Relaxed point defects in La3AlO6 (Cmc21)

Each is one defect in a periodic cell, named by the atoms that it adds and removes. Nearby atoms may have rearranged, and its site needn't be the most stable one. Unless it was free, the lattice is the bulk crystal's, which may come from another functional.

O in place of one La atom (Al8La23O49, charge -1), loosely relaxed in r2SCAN+rVV10:
80
Lattice="-9.33 0 5.627 -9.33 0 -5.627 0 -11.735 0" pbc="T T T"
Al -9.42 -3.537 -5.194
O -9.598 -5.135 -4.467
O -7.989 -2.861 -4.375
O -10.748 -2.702 -4.348
O -10.762 -11.557 -4.126
O -7.787 -11.621 -4.108
O -9.599 -8.529 -4.05
La -13.96 -7.165 -2.832
La -9.315 -1.209 -2.839
La -12.064 -10.345 -2.675
La -7.667 -4.667 -2.675
La -11.181 -4.555 -2.668
La -6.412 -10.502 -2.595
Al -9.31 -8.148 -2.376
Al -14.049 -2.283 -2.408
Al -4.695 -2.292 -2.378
O -9.292 -6.462 -1.786
O -14.082 -0.641 -1.751
O -4.695 -0.623 -1.76
O -15.382 -3.133 -1.556
O -6.097 -3.074 -1.592
O -7.926 -8.904 -1.53
O -12.651 -3.002 -1.548
O -3.336 -3.045 -1.497
O -10.665 -8.859 -1.428
O -6.18 -6.003 -1.393
O -13.916 -9.264 -1.324
O -4.606 -9.232 -1.335
O -12.517 -5.964 -1.304
O -3.211 -6.019 -1.287
O -9.315 -3.379 -1.339
O -7.856 -0.153 -1.269
O -10.8 -0.084 -1.303
O -15.451 -6.141 -1.091
La -9.288 -10.477 0.022
La -18.537 -10.363 -0.019
O -16.367 -6.193 0.039
La -4.672 -4.662 -0.024
La -13.858 -4.521 -0.018
La -11.105 -7.109 0.214
La -7.536 -7.144 0.193
La -1.604 -7.044 0.212
La -15.795 -1.285 0.189
La -6.515 -1.346 0.186
La -12.203 -1.187 0.177
La -2.889 -1.172 0.197
Al -13.922 -9.502 0.439
Al -4.624 -9.444 0.416
Al -9.356 -3.623 0.423
O -13.862 -11.206 1.002
O -4.564 -11.112 1.034
O -9.361 -5.298 1.003
O -6.03 -8.712 1.228
O -15.615 -5.783 1.229
O -10.751 -2.859 1.233
O -12.516 -8.725 1.257
O -3.315 -8.608 1.288
O -7.988 -2.91 1.328
O -9.33 -8.342 1.431
O -7.815 -11.667 1.524
O -10.771 -11.607 1.528
O -15.197 -8.843 1.462
O -12.607 -5.74 1.526
O -3.221 -5.727 1.523
O -13.976 -2.536 1.492
O -4.684 -2.51 1.467
O -6.184 -5.773 1.62
La -14.029 -7.218 2.774
La -9.322 -1.251 2.84
La -6.418 -10.497 3.007
La -12.118 -10.426 3.02
La -11.197 -4.618 3.013
La -7.652 -4.719 3.119
Al -9.306 -8.107 3.206
O -9.469 -6.392 3.678
O -7.977 -9.034 3.877
O -10.68 -8.845 4.1
O -9.391 -3.367 4.302
O -7.81 -0.183 4.337
O -10.781 -0.083 4.337

O in place of one Al atom (Al7La24O49, charge -2, atomic moments summing to 0.9 μB), loosely relaxed in r2SCAN+rVV10:
80
Lattice="-9.33 0 5.627 -9.33 0 -5.627 0 -11.735 0" pbc="T T T"
Al -9.315 -3.599 -5.242
O -9.301 -8.412 -4.655
O -9.307 -5.237 -4.565
O -10.696 -2.814 -4.423
O -7.937 -2.818 -4.415
O -10.815 -11.601 -4.1
O -7.817 -11.598 -4.1
La -9.314 -1.246 -2.86
La -13.986 -7.117 -2.785
La -4.647 -7.127 -2.789
La -11.253 -4.47 -2.691
La -7.447 -4.537 -2.69
La -12.146 -10.46 -2.518
La -6.502 -10.433 -2.52
Al -4.631 -2.257 -2.387
Al -14.041 -2.244 -2.387
O -10.237 -6.755 -2.193
O -8.967 -6.441 -1.767
O -14.027 -0.573 -1.782
O -4.643 -0.591 -1.769
O -15.415 -3.009 -1.559
O -3.264 -3.03 -1.552
O -12.673 -2.989 -1.525
O -6.01 -3.015 -1.549
O -9.341 -3.465 -1.381
O -14.06 -9.215 -1.293
O -4.584 -9.229 -1.288
O -15.476 -5.98 -1.299
O -6.166 -5.978 -1.295
O -3.173 -5.997 -1.285
O -12.548 -5.931 -1.284
O -10.791 -0.275 -1.319
O -7.844 -0.249 -1.316
O -11.007 -9.182 -1.062
O -7.695 -9.105 -1.145
La -9.322 -10.486 -0.049
La -14 -4.623 0.004
La -4.67 -4.638 -0.017
La -7.465 -7.271 0.217
La -16.851 -7.204 0.211
La -11.148 -7.238 0.165
La -12.179 -1.264 0.214
La -6.466 -1.275 0.199
La -15.766 -1.214 0.202
La -2.882 -1.212 0.197
La -1.749 -7.165 0.268
Al -9.333 -3.654 0.384
Al -13.998 -9.482 0.451
Al -4.604 -9.491 0.458
O -13.915 -11.17 1.006
O -4.674 -11.18 1.008
O -9.35 -5.315 1.007
O -10.696 -2.876 1.239
O -7.948 -2.894 1.219
O -15.382 -8.762 1.318
O -3.237 -8.747 1.332
O -12.69 -8.681 1.358
O -5.932 -8.715 1.36
O -10.802 -11.651 1.535
O -7.822 -11.661 1.53
O -9.325 -8.374 1.469
O -15.445 -5.752 1.522
O -12.527 -5.758 1.526
O -6.116 -5.765 1.529
O -3.213 -5.715 1.52
O -13.998 -2.511 1.493
O -4.644 -2.525 1.496
La -9.317 -1.272 2.802
La -12.187 -10.478 2.996
La -6.444 -10.497 3
La -11.122 -4.663 2.987
La -7.533 -4.655 2.986
Al -9.328 -8.136 3.219
O -9.314 -6.456 3.824
O -10.722 -8.902 4.011
O -7.922 -8.908 3.991
O -9.324 -3.395 4.26
O -10.822 -0.165 4.317
O -7.827 -0.163 4.324
La -9.324 -10.473 5.601
